Relaxed point defects in K2ZnSi (Cmcm)

Each is one defect in a periodic cell, named by the atoms that it adds and removes. Nearby atoms may have rearranged, and its site needn't be the most stable one. Unless it was free, the lattice is the bulk crystal's, which may come from another functional.

One interstitial Si atom (K24Si13Zn12, charge +2), loosely relaxed in r2SCAN:
49
Lattice="10.4018 0 0 0 0 12.1263 5.2009 -11.6126 0" pbc="T T T"
K 7.333 -7.078 1.136
K 8.766 -2.804 1.418
K 8.736 -10.647 1.523
K 12.243 -10.522 1.491
Si 5.304 -9.894 1.506
K 3.588 -6.7 1.45
Si 10.618 -5.993 1.453
K 1.657 -2.772 1.498
Si 5.177 -2.3 1.682
Si 6.102 -4.371 2.439
Zn 10.483 -7.786 2.954
Zn 10.337 -0.043 3.02
Zn 4.194 -3.387 3.585
Si 5.199 -5.43 4.395
Si 10.339 -9.538 4.509
K 13.773 -8.889 4.495
K 6.899 -8.782 4.477
K 8.71 -5.077 4.451
Si 10.222 -1.845 4.51
K 6.826 -1.15 4.53
K 11.969 -5.087 4.566
K 3.095 -0.666 4.839
Zn 10.282 -0.029 6.002
Zn 10.408 -7.785 6.063
Zn 5.02 -3.664 6.074
Si 5.256 -9.84 7.479
K 1.67 -2.792 7.527
K 8.589 -2.822 7.538
K 12.193 -10.518 7.551
K 8.712 -10.413 7.641
K 3.459 -6.668 7.558
K 6.999 -6.648 7.551
Si 10.44 -6.017 7.599
Si 5.153 -2.001 7.638
Zn 5.192 -3.894 9.037
Zn 10.39 -0.025 9.003
Zn 10.432 -7.808 9.131
K 6.949 -9.021 10.492
Si 5.266 -5.747 10.482
Si 10.366 -1.797 10.544
Si 10.406 -9.634 10.622
K 13.858 -8.899 10.581
K 8.741 -5.019 10.589
K 12.213 -5.014 10.577
K 3.416 -1.169 10.582
K 6.945 -1.152 10.573
Zn 10.538 -7.814 12.097
Zn 5.218 -4.106 12.108
Zn 10.408 -0.038 12.082

One interstitial Si atom (K24Si13Zn12, charge +4), relaxed in r2SCAN:
49
Lattice="10.4018 0 0 0 0 12.1263 5.2009 -11.6126 0" pbc="T T T"
Zn 5.235 -3.927 0.197
Si 5.061 -9.598 1.235
K 1.714 -2.751 1.447
K 8.66 -2.746 1.445
K 8.557 -10.385 1.453
K 12.083 -10.411 1.49
Si 10.446 -5.96 1.535
Si 5.165 -2.077 1.54
K 3.226 -6.394 1.918
K 7.207 -6.379 1.886
Zn 5.233 -11.355 2.913
Zn 10.401 -7.734 3.069
Zn 5.189 -3.854 3.098
Si 10.394 -1.621 4.243
Si 10.409 -9.548 4.55
K 3.457 -1.125 4.505
K 6.947 -1.146 4.484
K 6.998 -8.774 4.604
K 13.827 -8.799 4.569
Si 5.199 -5.601 4.639
K 12.12 -4.874 4.63
K 8.688 -4.876 4.652
Zn 5.189 -11.548 5.88
Zn 10.403 -7.743 6.063
Zn 5.213 -3.938 6.24
K 8.686 -10.618 7.491
K 12.115 -10.618 7.465
Si 5.204 -9.886 7.481
K 3.409 -6.709 7.529
K 6.976 -6.68 7.562
Si 10.398 -5.939 7.576
K 1.743 -2.75 7.623
K 8.657 -2.727 7.641
Si 5.208 -2.26 7.883
Zn 0.014 -0.017 9.027
Zn 10.404 -7.754 9.054
Zn 5.167 -4.131 9.224
K 7.182 -9.098 10.196
K 13.576 -9.136 10.219
Si 10.361 -9.53 10.588
K 8.729 -5.072 10.636
Si 10.435 -1.782 10.596
K 12.251 -5.103 10.674
K 3.486 -1.124 10.679
K 6.939 -1.131 10.681
Si 5.36 -5.87 10.911
Zn 15.566 -11.543 11.939
Si 5.188 -7.76 12.098
Zn 10.402 -7.744 12.125

One interstitial Si atom (K24Si13Zn12, charge -2), relaxed in r2SCAN:
49
Lattice="10.4018 0 0 0 0 12.1263 5.2009 -11.6126 0" pbc="T T T"
Si 5.173 -9.203 0.858
K 11.964 -10.344 1.428
K 3.475 -6.414 1.44
K 8.28 -10.55 1.483
K 6.983 -6.436 1.452
Si 10.428 -5.9 1.465
K 1.725 -2.671 1.529
K 8.767 -2.582 1.528
Si 5.241 -2.058 1.484
Si 15.052 -11.025 2.198
Zn 10.298 -7.708 2.968
Zn 5.273 -3.822 3.024
Zn 0.443 -0.631 3.782
K 6.726 -8.983 4.326
K 13.778 -8.864 4.436
Si 10.253 -9.489 4.493
Si 5.219 -5.621 4.538
K 12.171 -5.105 4.544
K 7.318 -1.014 4.465
K 8.679 -5.026 4.573
K 3.612 -1.201 4.582
Si 10.594 -2.341 5.265
Zn 5.312 -3.806 6.047
Zn 10.33 -7.762 6.074
Zn 10.433 -0.193 6.319
K 6.966 -6.649 7.438
K 8.528 -10.547 7.476
K 12.105 -10.473 7.528
Si 5.129 -9.761 7.518
K 3.493 -6.574 7.487
Si 5.346 -1.959 7.503
Si 10.436 -6.01 7.62
K 8.695 -2.852 7.813
K 1.945 -2.93 7.859
Zn 5.301 -3.728 9.018
Zn 5.231 -11.556 9.107
Zn 10.343 -7.812 9.089
K 13.739 -8.654 10.354
K 6.95 -8.646 10.362
Si 5.166 -5.533 10.48
Si 10.303 -9.562 10.625
K 8.643 -4.936 10.634
Si 10.476 -1.773 10.612
K 3.502 -1.04 10.584
K 7.076 -0.962 10.647
K 12.104 -5.01 10.652
Zn 5.203 -11.364 11.89
Zn 5.234 -3.775 12.023
Zn 10.316 -7.722 12.093

One interstitial Si atom (K24Si13Zn12, charge +1, atomic moments summing to 0.4 μB), loosely relaxed in r2SCAN:
49
Lattice="10.4018 0 0 0 0 12.1263 5.2009 -11.6126 0" pbc="T T T"
K 7.33 -7.085 1.131
K 8.773 -2.783 1.433
K 8.733 -10.638 1.521
K 12.236 -10.526 1.505
Si 5.286 -9.896 1.502
K 3.628 -6.691 1.474
Si 10.634 -5.987 1.451
K 1.654 -2.756 1.52
Si 5.177 -2.271 1.672
Si 6.112 -4.392 2.404
Zn 10.485 -7.776 2.953
Zn 10.33 -0.043 3.032
Zn 4.218 -3.438 3.562
Si 5.223 -5.465 4.409
K 8.712 -5.052 4.435
Si 10.351 -9.528 4.505
K 13.795 -8.898 4.493
K 6.897 -8.784 4.478
Si 10.201 -1.836 4.533
K 6.798 -1.176 4.513
K 11.972 -5.077 4.573
K 3.093 -0.717 4.819
Zn 10.269 -0.017 6.014
Zn 10.396 -7.773 6.058
Zn 5.075 -3.718 6.084
K 12.182 -10.53 7.541
Si 5.235 -9.818 7.493
K 6.989 -6.633 7.544
K 1.67 -2.791 7.52
K 8.574 -2.816 7.534
K 8.698 -10.411 7.636
K 3.467 -6.672 7.551
Si 10.433 -6.008 7.603
Si 5.123 -2.003 7.633
Zn 5.194 -3.904 9.029
Zn 10.384 -0.019 8.998
Zn 10.429 -7.805 9.132
K 6.941 -9.017 10.496
Si 5.274 -5.742 10.48
Si 10.367 -1.805 10.53
Si 10.409 -9.628 10.628
K 13.857 -8.899 10.589
K 8.734 -5.01 10.597
K 12.226 -5.005 10.58
K 3.423 -1.182 10.587
K 6.931 -1.154 10.583
Zn 10.559 -7.802 12.095
Zn 5.203 -4.078 12.12
Zn 10.411 -0.042 12.08

One interstitial Si atom (K24Si13Zn12, charge -1, atomic moments summing to 0.4 μB), loosely relaxed in r2SCAN:
49
Lattice="10.4018 0 0 0 0 12.1263 5.2009 -11.6126 0" pbc="T T T"
Si 5.247 -9.214 0.857
K 8.349 -10.506 1.467
K 11.945 -10.408 1.454
K 3.473 -6.419 1.45
K 6.999 -6.399 1.457
Si 10.431 -5.905 1.477
K 8.741 -2.593 1.498
Si 5.221 -2.046 1.502
K 1.694 -2.632 1.56
Si 15.114 -11.027 2.082
Zn 10.318 -7.711 2.978
Zn 5.252 -3.82 3.032
Zn 10.604 -0.53 3.847
K 6.758 -8.942 4.375
Si 10.266 -9.509 4.485
K 13.796 -8.893 4.462
Si 5.228 -5.635 4.526
K 7.22 -1.058 4.509
K 12.198 -5.133 4.551
K 8.69 -5.018 4.569
K 3.559 -1.185 4.584
Si 10.613 -2.289 5.21
Zn 5.312 -3.822 6.036
Zn 10.332 -7.773 6.067
Zn 10.461 -0.172 6.362
K 6.97 -6.625 7.44
K 8.54 -10.546 7.495
K 12.095 -10.466 7.538
Si 5.124 -9.744 7.534
K 3.505 -6.566 7.501
Si 5.354 -1.977 7.498
Si 10.442 -6.024 7.626
K 8.694 -2.868 7.795
K 1.976 -2.946 7.872
Zn 5.298 -3.743 9.014
Zn 5.228 -11.557 9.098
Zn 10.351 -7.817 9.102
K 6.983 -8.628 10.306
K 13.721 -8.65 10.347
Si 5.168 -5.53 10.494
Si 10.315 -9.565 10.641
K 8.647 -4.948 10.62
Si 10.473 -1.791 10.577
K 3.514 -1.069 10.583
K 7.061 -0.998 10.61
K 12.11 -4.998 10.653
Zn 5.206 -11.393 11.829
Zn 5.23 -3.769 12.038
Zn 10.334 -7.726 12.108

One interstitial Zn atom (K24Si12Zn13, charge +2), loosely relaxed in r2SCAN:
49
Lattice="10.4018 0 0 0 0 12.1263 5.2009 -11.6126 0" pbc="T T T"
Zn 5.204 -7.741 0
Zn 5.188 -3.949 0.178
Si 5.275 -9.653 1.294
K 8.683 -10.43 1.484
K 12.182 -10.403 1.485
Si 10.411 -5.939 1.538
K 1.725 -2.741 1.463
K 8.658 -2.748 1.465
Si 5.205 -2.079 1.533
K 3.221 -6.407 1.849
K 7.199 -6.424 1.871
Zn 5.158 -11.406 2.92
Zn 10.398 -7.728 3.067
Zn 5.194 -3.853 3.083
Si 10.378 -1.65 4.332
Si 10.399 -9.554 4.549
K 3.452 -1.124 4.508
K 6.93 -1.139 4.507
K 6.984 -8.833 4.552
K 13.831 -8.805 4.577
Si 5.183 -5.629 4.607
K 8.679 -4.893 4.636
K 12.115 -4.898 4.62
Zn 5.194 -11.563 5.943
Zn 10.402 -7.743 6.063
Zn 5.207 -3.925 6.18
K 8.689 -10.589 7.503
K 12.128 -10.594 7.492
Si 5.218 -9.859 7.518
K 6.973 -6.683 7.549
K 3.418 -6.654 7.572
Si 10.405 -5.934 7.578
K 1.748 -2.75 7.616
K 8.675 -2.735 7.619
Si 5.225 -2.226 7.791
Zn 10.409 -0.022 9.041
Zn 10.408 -7.76 9.059
Zn 5.247 -4.08 9.204
K 7.186 -9.087 10.274
K 13.601 -9.061 10.256
Si 10.396 -9.547 10.587
K 8.623 -5.087 10.64
K 12.118 -5.057 10.64
Si 10.396 -1.798 10.59
K 3.477 -1.133 10.663
K 6.945 -1.126 10.66
Si 5.125 -5.829 10.831
Zn 5.213 -11.538 11.949
Zn 10.402 -7.743 12.125

One interstitial Zn atom (K24Si12Zn13, charge +1, atomic moments summing to 0.4 μB), loosely relaxed in r2SCAN:
49
Lattice="10.4018 0 0 0 0 12.1263 5.2009 -11.6126 0" pbc="T T T"
Zn 5.191 -3.929 0.145
Si 5.249 -9.656 1.302
K 8.667 -10.433 1.48
K 12.191 -10.41 1.483
Si 10.417 -5.944 1.541
K 1.72 -2.734 1.467
K 8.665 -2.742 1.466
Si 5.2 -2.068 1.546
K 3.214 -6.392 1.858
K 7.164 -6.429 1.885
Zn 5.169 -11.464 2.88
Zn 10.395 -7.727 3.069
Zn 5.2 -3.854 3.093
Si 10.385 -1.673 4.373
Si 10.403 -9.552 4.55
K 3.45 -1.123 4.509
K 6.937 -1.132 4.504
K 6.963 -8.853 4.557
K 13.853 -8.826 4.573
Si 5.188 -5.657 4.616
K 8.668 -4.886 4.632
K 12.127 -4.894 4.617
Zn 5.192 -11.582 5.974
Zn 10.402 -7.743 6.062
Zn 5.211 -3.905 6.151
K 8.679 -10.594 7.505
K 12.138 -10.602 7.494
Si 5.214 -9.831 7.51
K 6.951 -6.661 7.551
K 3.439 -6.635 7.568
Si 10.401 -5.936 7.577
K 1.75 -2.751 7.616
K 8.665 -2.743 7.621
Si 5.216 -2.2 7.751
Zn 10.404 -0.021 9.031
Zn 10.41 -7.761 9.057
Zn 5.237 -4.022 9.243
K 13.646 -9.053 10.247
K 7.189 -9.1 10.265
Si 10.388 -9.544 10.585
K 8.612 -5.079 10.644
K 12.135 -5.053 10.645
Si 10.401 -1.805 10.579
K 3.482 -1.141 10.658
K 6.936 -1.134 10.659
Si 5.149 -5.829 10.82
Zn 5.209 -11.557 11.98
Zn 5.203 -7.744 12.122
Zn 10.402 -7.742 12.125

Si in place of one K atom (K23Si13Zn12, charge +1), loosely relaxed in r2SCAN:
48
Lattice="10.4018 0 0 0 0 12.1263 5.2009 -11.6126 0" pbc="T T T"
Zn 9.929 -7.713 0.02
Zn 5.344 -4.044 0.127
K 3.825 -6.832 1.34
Si 5.218 -1.981 1.411
K 8.504 -10.531 1.471
K 12.029 -10.45 1.504
Si 5.027 -10.02 1.515
K 1.821 -2.694 1.479
K 8.67 -2.649 1.558
Si 9.158 -6.218 1.726
Si 6.867 -5.707 2.141
Zn 5.297 -3.74 2.891
Zn 0.061 -0.117 3.072
Zn 10.149 -7.758 3.211
K 7.045 -8.747 4.182
Si 5.564 -5.721 4.238
K 13.975 -8.963 4.532
K 12.402 -5.029 4.535
K 3.57 -1.054 4.54
K 7.149 -1.041 4.492
Si 10.535 -9.565 4.567
Si 10.595 -1.904 4.571
K 8.833 -4.871 4.786
Zn 5.524 -3.928 5.857
Zn 0.12 -0.066 6.048
Zn 10.422 -7.747 6.063
Si 5.338 -2.132 7.338
Si 5.144 -9.872 7.543
K 12.087 -10.516 7.567
K 8.531 -10.423 7.633
K 7.01 -6.772 7.591
K 3.5 -6.719 7.602
Si 10.487 -5.988 7.595
K 1.863 -2.832 7.569
K 8.77 -2.754 7.614
Zn 5.146 -3.912 8.864
Zn 0.064 -0.047 9.074
Zn 10.369 -7.712 9.154
Si 4.964 -5.579 10.449
K 13.845 -8.975 10.522
K 3.508 -1.248 10.538
K 12.003 -5.046 10.596
Si 10.431 -1.892 10.553
K 6.987 -1.137 10.578
Si 10.361 -9.475 10.704
K 8.37 -4.933 10.703
K 6.845 -8.492 11.101
Zn 10.396 -0.106 12.058

Si in place of one K atom (K23Si13Zn12, charge +3), relaxed in r2SCAN:
48
Lattice="10.4018 0 0 0 0 12.1263 5.2009 -11.6126 0" pbc="T T T"
Zn 5.397 -3.948 0.301
Si 6.677 -7.27 0.842
Si 5.403 -9.343 1.331
K 8.683 -10.499 1.462
K 12.271 -10.462 1.522
Si 8.879 -6.552 1.472
K 8.664 -2.797 1.45
K 1.855 -2.577 1.479
Si 5.267 -1.998 1.537
K 3.249 -6.653 1.73
Zn 5.464 -11.257 2.871
Zn 5.037 -3.823 3.026
Zn 9.942 -7.95 3.079
Si 10.369 -1.54 4.225
K 6.951 -8.516 4.364
K 8.137 -4.965 4.361
K 3.465 -1.101 4.514
K 6.943 -1.135 4.548
Si 10.546 -9.538 4.614
K 13.901 -8.841 4.596
Si 4.756 -5.554 4.561
K 11.78 -4.891 4.599
Zn 5.265 -11.513 5.905
Zn 10.414 -7.688 6.088
Zn 5.101 -3.997 6.234
K 8.723 -10.474 7.458
Si 5.296 -9.839 7.513
K 3.384 -6.675 7.514
K 12.257 -10.555 7.603
K 6.944 -6.592 7.613
Si 10.367 -5.88 7.593
K 1.824 -2.657 7.567
K 8.767 -2.725 7.562
Si 5.319 -2.567 8.066
Zn 5.308 -11.58 9.072
Zn 10.479 -7.689 9.081
Zn 5.585 -4.205 9.717
K 7.193 -9.01 10.276
Si 10.622 -9.544 10.525
K 13.958 -8.854 10.516
K 12.423 -4.943 10.484
K 8.736 -4.961 10.617
K 3.638 -1.07 10.646
Si 10.55 -1.653 10.734
K 7.101 -1.074 10.682
Si 5.399 -6.091 11.289
Zn 9.986 -7.913 11.996
Zn 5.403 -11.348 12.069

Si in place of one K atom (K23Si13Zn12, charge -1), loosely relaxed in r2SCAN:
48
Lattice="10.4018 0 0 0 0 12.1263 5.2009 -11.6126 0" pbc="T T T"
Zn 10.553 -7.775 0.014
Zn 5.315 -3.808 0.08
Si 6.424 -5.958 0.454
K 8.519 -2.905 1.45
K 8.551 -10.392 1.523
Si 5.012 -10.052 1.54
Si 10.713 -5.98 1.502
Si 5.063 -1.96 1.535
K 12.037 -10.571 1.551
K 1.699 -2.752 1.562
K 3.64 -6.803 1.805
Zn 5.216 -3.887 2.935
Zn 10.548 -7.766 3.008
Zn 10.293 -0.166 3.095
K 6.912 -8.507 3.986
K 8.523 -5.142 4.164
Si 10.305 -9.534 4.544
K 3.399 -1.118 4.542
K 13.824 -8.989 4.644
K 12.114 -4.982 4.585
K 6.899 -1.188 4.57
Si 5.122 -5.571 4.657
Si 10.326 -1.903 4.655
Zn 10.413 -7.743 6.057
Zn 10.359 -0.057 6.126
Zn 5.143 -3.841 6.201
K 8.551 -10.439 7.539
K 7.038 -6.723 7.48
K 12.088 -10.522 7.615
Si 5.156 -9.853 7.638
K 3.528 -6.65 7.563
Si 10.499 -5.982 7.605
K 8.579 -2.916 7.56
K 1.723 -2.799 7.613
Si 5.151 -2.015 7.685
Zn 10.466 -7.774 9.117
Zn 10.392 -0.066 9.12
Zn 5.11 -3.639 9.355
Si 5.439 -5.694 10.541
Si 10.432 -9.559 10.623
Si 10.399 -1.916 10.574
K 6.983 -1.055 10.639
K 13.903 -8.885 10.703
K 8.944 -5.101 10.66
K 12.427 -4.964 10.714
K 3.423 -1.006 10.681
K 7.005 -8.783 10.843
Zn 10.322 -0.165 12.123

Si in place of one K atom (K23Si13Zn12, charge -3), loosely relaxed in r2SCAN:
48
Lattice="10.4018 0 0 0 0 12.1263 5.2009 -11.6126 0" pbc="T T T"
K 11.94 -10.32 1.47
Si 4.961 -10.021 1.523
Si 8.501 -6.923 1.454
K 5.09 -6.607 1.499
K 8.629 -3.13 1.544
K 1.791 -2.812 1.508
Si 5.205 -2.09 1.514
K 8.459 -10.417 1.593
Si 10.916 -6.022 1.591
Zn 10.257 -7.76 3.092
Zn 10.266 -0.144 3.06
Zn 5.169 -3.794 3.156
K 6.891 -8.633 4.235
K 13.597 -8.642 4.314
K 8.561 -5.189 4.367
K 12.137 -4.991 4.531
K 6.936 -1.033 4.469
Si 10.219 -9.61 4.624
Si 10.331 -1.905 4.597
K 3.35 -1.07 4.593
Si 5.1 -5.527 4.759
Zn 10.338 -0.009 6.019
Zn 10.355 -7.775 6.062
Zn 5.098 -3.717 6.196
K 8.539 -2.845 7.539
K 12.131 -10.482 7.553
K 8.55 -10.408 7.572
Si 5.143 -9.844 7.576
K 3.352 -6.676 7.582
K 6.893 -6.687 7.58
Si 10.337 -5.937 7.557
K 1.697 -2.817 7.619
Si 5.155 -1.828 7.579
Zn 10.379 -7.764 9.043
Zn 5.092 -3.716 8.96
Zn 10.34 -0.026 9.115
Si 5.076 -5.527 10.395
Si 10.419 -9.578 10.503
Si 10.354 -1.903 10.564
K 6.968 -1.058 10.635
K 3.392 -1.036 10.599
K 13.782 -8.733 10.739
K 8.529 -5.093 10.744
K 12.093 -5.136 10.706
K 6.992 -8.665 10.922
Zn 5.163 -3.794 12
Zn 10.123 -7.812 12.113
Zn 10.261 -0.147 12.111

Si in place of one K atom (K23Si13Zn12, charge +2, atomic moments summing to 0.4 μB), relaxed in r2SCAN:
48
Lattice="10.4018 0 0 0 0 12.1263 5.2009 -11.6126 0" pbc="T T T"
Zn 5.33 -3.95 0.273
Si 6.637 -7.195 0.908
Si 5.383 -9.376 1.329
Si 8.941 -6.567 1.438
K 8.663 -2.811 1.439
K 8.685 -10.463 1.466
K 12.272 -10.448 1.52
K 1.857 -2.571 1.478
Si 5.278 -2.013 1.556
K 3.328 -6.643 1.733
Zn 5.461 -11.255 2.868
Zn 9.947 -7.941 3.092
Zn 5.055 -3.83 3.053
Si 10.37 -1.553 4.229
K 6.94 -8.484 4.313
K 8.121 -4.972 4.324
K 3.469 -1.097 4.517
Si 10.539 -9.545 4.625
K 13.898 -8.84 4.601
Si 4.75 -5.535 4.616
K 11.772 -4.902 4.598
K 6.945 -1.138 4.554
Zn 5.266 -11.521 5.908
Zn 10.41 -7.693 6.095
Zn 5.05 -3.955 6.269
K 8.715 -10.472 7.476
Si 5.298 -9.835 7.514
K 3.382 -6.682 7.535
K 12.249 -10.583 7.606
K 6.937 -6.602 7.591
Si 10.375 -5.882 7.596
K 1.831 -2.679 7.564
K 8.763 -2.739 7.563
Si 5.324 -2.481 8.061
Zn 5.314 -11.587 9.067
Zn 10.473 -7.708 9.068
Zn 5.576 -4.201 9.642
K 7.189 -8.973 10.34
Si 10.636 -9.572 10.497
K 13.979 -8.867 10.527
K 12.396 -4.966 10.496
K 8.715 -5.005 10.616
Si 10.535 -1.674 10.708
K 3.629 -1.073 10.659
K 7.094 -1.083 10.691
Si 5.389 -6.051 11.215
Zn 10.093 -7.91 11.993
Zn 5.416 -11.384 12.081

Si in place of one K atom (K23Si13Zn12, charge -2, atomic moments summing to 0.4 μB), loosely relaxed in r2SCAN:
48
Lattice="10.4018 0 0 0 0 12.1263 5.2009 -11.6126 0" pbc="T T T"
K 11.936 -10.365 1.488
Si 4.96 -10.026 1.517
Si 8.567 -6.955 1.47
K 5.131 -6.619 1.499
K 8.6 -3.031 1.534
K 1.796 -2.817 1.508
Si 5.203 -2.083 1.509
K 8.45 -10.42 1.591
Si 10.873 -6.073 1.573
Zn 5.148 -3.792 3.14
Zn 10.266 -0.142 3.063
Zn 10.249 -7.759 3.161
K 6.881 -8.666 4.276
K 13.607 -8.649 4.327
K 8.554 -5.165 4.41
K 12.144 -4.982 4.535
K 6.928 -1.041 4.489
Si 10.23 -9.61 4.647
Si 10.329 -1.898 4.606
K 3.352 -1.073 4.595
Si 5.103 -5.532 4.728
Zn 10.35 -7.773 6.082
Zn 10.339 -0.019 6.051
Zn 5.129 -3.718 6.175
K 12.129 -10.487 7.552
K 8.543 -10.419 7.571
Si 5.144 -9.835 7.583
K 3.363 -6.671 7.578
K 6.89 -6.68 7.575
Si 10.345 -5.93 7.56
K 1.705 -2.81 7.608
K 8.544 -2.838 7.55
Si 5.154 -1.847 7.576
Zn 10.349 -7.748 9.035
Zn 5.101 -3.721 8.967
Zn 10.345 -0.028 9.108
Si 5.079 -5.528 10.413
Si 10.394 -9.579 10.5
Si 10.349 -1.904 10.559
K 6.96 -1.076 10.63
K 3.383 -1.039 10.59
K 13.77 -8.75 10.734
K 8.53 -5.079 10.722
K 12.114 -5.075 10.674
K 6.954 -8.663 10.888
Zn 10.182 -7.796 12.017
Zn 5.142 -3.792 12.006
Zn 10.267 -0.149 12.104

Zn in place of one K atom (K23Si12Zn13, charge +1), loosely relaxed in r2SCAN:
48
Lattice="10.4018 0 0 0 0 12.1263 5.2009 -11.6126 0" pbc="T T T"
Zn 10.038 -7.774 0.048
K 4.026 -6.772 1.352
Si 5.173 -2.01 1.408
K 8.487 -10.511 1.506
K 12.019 -10.458 1.491
Si 5.042 -9.97 1.511
K 1.723 -2.717 1.465
K 8.623 -2.69 1.54
Si 9.633 -6.047 1.654
Zn 7.37 -5.969 2.537
Zn 5.317 -3.842 2.803
Zn 10.413 -0.089 3.054
Zn 10.127 -7.788 3.183
Si 5.526 -5.755 4.209
K 6.958 -8.911 4.397
K 12.367 -5.058 4.4
K 13.889 -8.935 4.524
K 3.541 -1.093 4.507
K 7.109 -1.046 4.464
Si 10.429 -9.582 4.593
Si 10.557 -1.843 4.589
K 8.92 -4.793 4.872
Zn 5.538 -3.928 5.785
Zn 10.444 -7.753 6.076
Zn 0.086 -0.032 6.092
Si 5.313 -2.191 7.32
K 7.013 -6.719 7.549
K 12.101 -10.533 7.557
K 8.56 -10.448 7.611
Si 5.163 -9.823 7.576
K 3.484 -6.658 7.557
Si 10.491 -5.977 7.603
K 1.84 -2.839 7.562
K 8.751 -2.732 7.659
Zn 5.205 -3.898 8.916
Zn 10.381 -7.732 9.134
Zn 0.01 -0.012 9.093
K 13.766 -8.926 10.529
Si 4.98 -5.592 10.484
K 3.411 -1.131 10.529
Si 10.378 -1.861 10.56
K 6.944 -1.117 10.576
Si 10.288 -9.513 10.657
K 8.37 -4.988 10.742
K 11.956 -5.049 10.65
K 6.837 -8.628 10.914
Zn 5.117 -3.847 12.044
Zn 10.343 -0.072 12.065

Si in place of one Zn atom (K48Si25Zn23, charge +2), relaxed in r2SCAN:
96
Lattice="0 7.7417 -12.1263 0 -7.7417 -12.1263 -15.6027 3.8709 0" pbc="T T T"
K -6.981 1.104 -22.735
K -3.516 1.089 -22.748
Si -10.408 1.801 -22.747
Zn -0.001 -0.126 -21.315
Si 0 -1.788 -19.728
K -6.965 -1.117 -19.707
K -3.495 -1.132 -19.703
Si -5.179 2.075 -19.708
K -12.113 2.741 -19.704
K -8.639 2.757 -19.706
K -1.781 2.756 -19.68
Zn -10.399 0 -18.192
Zn -0.002 0.052 -18.232
Zn -5.186 3.871 -18.19
K -1.758 -2.726 -16.689
Si -5.191 -2.084 -16.668
K -13.842 1.148 -16.687
K -6.954 1.11 -16.673
K -3.473 1.097 -16.676
Si -10.41 1.787 -16.671
Si -0.004 1.81 -16.677
K -12.127 4.971 -16.676
K -8.642 4.98 -16.675
K -1.773 4.983 -16.7
Si -5.18 5.668 -16.674
Zn -5.208 -3.875 -15.152
Zn -10.391 -0.004 -15.154
Zn -0.002 -0.005 -15.169
Zn -5.201 3.872 -15.157
Zn -10.402 7.742 -15.155
K -1.806 -4.885 -13.673
K -13.8 -1.011 -13.674
K -12.128 2.769 -13.65
K -13.829 6.54 -13.653
Si -10.399 -1.799 -13.633
K -6.956 -1.109 -13.643
K -3.471 -1.105 -13.649
Si -15.593 2.08 -13.643
Si -5.191 2.077 -13.643
K -1.78 2.672 -13.649
K -8.645 2.757 -13.641
Si -10.416 5.947 -13.641
K -6.989 6.629 -13.646
K -3.52 6.653 -13.63
Si -0.001 6.006 -13.524
Zn -5.207 -3.872 -12.123
Zn -10.391 -0.001 -12.123
Zn -0.001 -0.001 -12.126
Zn -5.211 3.872 -12.131
Zn -10.396 7.743 -12.131
Si 0.001 -6.003 -10.73
K -12.082 -2.783 -10.622
K -8.613 -2.758 -10.608
K -1.773 -2.67 -10.603
Si -5.187 -2.076 -10.612
K -6.957 1.113 -10.612
K -3.474 1.102 -10.603
K -13.822 1.199 -10.605
Si -10.411 1.793 -10.61
Si -0.009 1.791 -10.611
K -1.803 4.88 -10.582
K -12.131 4.975 -10.605
K -8.646 4.98 -10.61
Si -5.203 5.669 -10.62
K -13.796 8.753 -10.583
Zn -5.201 -3.871 -9.099
Zn -10.401 -0.001 -9.097
Zn -15.601 3.875 -9.087
Zn -5.211 3.875 -9.099
Zn -10.394 7.745 -9.101
Si -10.422 -1.797 -7.579
K -13.829 -1.112 -7.555
K -6.96 -1.109 -7.578
K -3.475 -1.101 -7.578
Si -15.599 2.061 -7.578
Si -5.192 2.083 -7.582
K -1.76 2.723 -7.568
K -12.13 2.773 -7.578
K -8.648 2.76 -7.58
Si -10.411 5.954 -7.585
K -13.845 6.595 -7.565
Zn -10.416 0 -6.063
Zn -5.204 3.871 -6.062
Zn -15.601 3.819 -6.023
K -13.821 1.115 -4.575
K -3.49 1.129 -4.55
K -12.107 5.002 -4.551
K -6.963 1.113 -4.547
Si -10.423 1.796 -4.545
Si 0.001 1.788 -4.527
K -8.637 4.987 -4.546
Zn 0.001 0.124 -2.943
Si -5.193 2.07 -1.506
K -12.086 2.782 -1.504
K -8.62 2.766 -1.518
Si 0.001 0 0.001
